Relaxed crystal structures

Li5B4 (P-3m1), relaxed in r2SCAN:
{"group": "P-3m1", "cell": {"a": 3.024, "c": 14.498}, "sites": [["Li", "1a", 0, 0, 0], ["Li", "2d", "1/3", "2/3", 0.1934], ["Li", "2d", "1/3", "2/3", 0.3921], ["B", "2c", 0, 0, 0.294], ["B", "2d", "1/3", "2/3", 0.706]]}

Li4AgB4 (P-3m1), relaxed in r2SCAN:
{"group": "P-3m1", "cell": {"a": 2.999, "c": 13.624}, "sites": [["Ag", "1a", 0, 0, 0], ["Li", "2d", "1/3", "2/3", 0.1727], ["Li", "2d", "1/3", "2/3", 0.3854], ["B", "2c", 0, 0, 0.2805], ["B", "2d", "1/3", "2/3", 0.7193]]}

Li7B2 (P-3m1), relaxed in r2SCAN:
{"group": "P-3m1", "cell": {"a": 3.038, "c": 18.609}, "sites": [["Li", "1a", 0, 0, 0], ["Li", "2d", "1/3", "2/3", 0.1361], ["Li", "2d", "1/3", "2/3", 0.7289], ["Li", "2c", 0, 0, 0.4225], ["B", "2d", "1/3", "2/3", 0.5]]}

Ti2NbS6 (P-3m1), relaxed in r2SCAN:
{"group": "P-3m1", "cell": {"a": 3.412, "c": 18.033}, "sites": [["Nb", "1a", 0, 0, 0], ["Ti", "2c", 0, 0, 0.3347], ["S", "2d", "1/3", "2/3", 0.0839], ["S", "2d", "1/3", "2/3", 0.4126], ["S", "2d", "1/3", "2/3", 0.7435]]}

Ca3Al2Si4 (P-3m1), relaxed in r2SCAN:
{"group": "P-3m1", "cell": {"a": 4.135, "c": 13.2}, "sites": [["Ca", "1a", 0, 0, 0], ["Ca", "2c", 0, 0, 0.3405], ["Al", "2d", "1/3", "2/3", 0.175], ["Si", "2d", "1/3", "2/3", 0.8391], ["Si", "2d", "1/3", "2/3", 0.4848]]}

Sr3Al2Si4 (P-3m1), relaxed in PBE:
{"group": "P-3m1", "cell": {"a": 4.223, "c": 14.178}, "sites": [["Sr", "1a", 0, 0, 0], ["Sr", "2c", 0, 0, 0.3401], ["Al", "2d", "1/3", "2/3", 0.1714], ["Si", "2d", "1/3", "2/3", 0.8351], ["Si", "2d", "1/3", "2/3", 0.4875]]}

Ba2SrSi6 (P-3m1), relaxed in PBE:
{"group": "P-3m1", "cell": {"a": 4.047, "c": 15.719}, "sites": [["Sr", "1a", 0, 0, 0], ["Ba", "2c", 0, 0, 0.3295], ["Si", "2d", "1/3", "2/3", 0.1377], ["Si", "2d", "1/3", "2/3", 0.8182], ["Si", "2d", "1/3", "2/3", 0.4785]]}

Ca3Al4Si2 (P-3m1), relaxed in PBE:
{"group": "P-3m1", "cell": {"a": 4.346, "c": 12.332}, "sites": [["Ca", "1a", 0, 0, 0], ["Ca", "2c", 0, 0, 0.339], ["Al", "2d", "1/3", "2/3", 0.1944], ["Si", "2d", "1/3", "2/3", 0.8427], ["Al", "2d", "1/3", "2/3", 0.4798]]}

Li4MoB4 (P-3m1), relaxed in r2SCAN:
{"group": "P-3m1", "cell": {"a": 2.983, "c": 14.714}, "sites": [["Mo", "1a", 0, 0, 0], ["B", "2d", "1/3", "2/3", 0.1137], ["B", "2d", "1/3", "2/3", 0.8864], ["Li", "2c", 0, 0, 0.2205], ["Li", "2d", "1/3", "2/3", 0.4128]]}

Ti3Se4S2 (P-3m1), relaxed in PBEsol:
{"group": "P-3m1", "cell": {"a": 3.428, "c": 17.579}, "sites": [["Ti", "1a", 0, 0, 0], ["Ti", "2c", 0, 0, 0.3288], ["S", "2d", "1/3", "2/3", 0.0793], ["Se", "2d", "1/3", "2/3", 0.418], ["Se", "2d", "1/3", "2/3", 0.7603]]}

Sr3Al4Si2 (P-3m1), relaxed in r2SCAN:
{"group": "P-3m1", "cell": {"a": 4.327, "c": 14.443}, "sites": [["Sr", "1a", 0, 0, 0], ["Sr", "2c", 0, 0, 0.3335], ["Al", "2d", "1/3", "2/3", 0.1688], ["Si", "2d", "1/3", "2/3", 0.8387], ["Al", "2d", "1/3", "2/3", 0.4968]]}

Sc5S4 (P-3m1), relaxed in PBEsol:
{"group": "P-3m1", "cell": {"a": 3.586, "c": 14.614}, "sites": [["Sc", "1a", 0, 0, 0], ["S", "2d", "1/3", "2/3", 0.104], ["Sc", "2d", "1/3", "2/3", 0.7912], ["S", "2c", 0, 0, 0.3109], ["Sc", "2d", "1/3", "2/3", 0.4119]]}

Sc3Zr2S4 (P-3m1), relaxed in r2SCAN:
{"group": "P-3m1", "cell": {"a": 3.616, "c": 14.741}, "sites": [["Sc", "1a", 0, 0, 0], ["S", "2d", "1/3", "2/3", 0.1041], ["Sc", "2d", "1/3", "2/3", 0.7918], ["S", "2c", 0, 0, 0.3111], ["Zr", "2d", "1/3", "2/3", 0.4157]]}
